Relaxed crystal structures

SbTeS (C2/m), relaxed in r2SCAN+rVV10:
{"group": "C2/m", "cell": {"a": 15.874, "b": 4.145, "c": 5.94, "beta": 118.36}, "sites": [["Sb", "4i", 0.2054, 0, 0.1899], ["Te", "4i", 0.4455, 0, 0.1221], ["S", "4i", 0.1629, 0, 0.5287]]}

BiTeS (C2/m), relaxed in r2SCAN+rVV10:
{"group": "C2/m", "cell": {"a": 16.702, "b": 4.272, "c": 5.826, "beta": 116.17}, "sites": [["Bi", "4i", 0.1659, 0, 0.0808], ["Te", "4i", 0.4812, 0, 0.2155], ["S", "4i", 0.2103, 0, 0.7089]]}

AsTeSe (C2/m), relaxed in r2SCAN+rVV10:
{"group": "C2/m", "cell": {"a": 13.706, "b": 3.984, "c": 6.545, "beta": 113.81}, "sites": [["As", "4i", 0.2266, 0, 0.2525], ["Te", "4i", 0.4102, 0, 0.0461], ["Se", "4i", 0.1354, 0, 0.4923]]}

BiTeSe (C2/m), relaxed in r2SCAN+rVV10:
{"group": "C2/m", "cell": {"a": 11.313, "b": 4.32, "c": 9.125, "beta": 123.33}, "sites": [["Bi", "4i", 0.2887, 0, 0.3364], ["Te", "4i", 0.3644, 0, -0.0383], ["Se", "4i", 0.0776, 0, 0.3889]]}

BiTe2 (C2/m), relaxed in r2SCAN+rVV10:
{"group": "C2/m", "cell": {"a": 11.815, "b": 4.454, "c": 10.088, "beta": 128.34}, "sites": [["Bi", "4i", 0.2828, 0, 0.3384], ["Te", "4i", 0.3585, 0, -0.0597], ["Te", "4i", 0.0525, 0, 0.365]]}
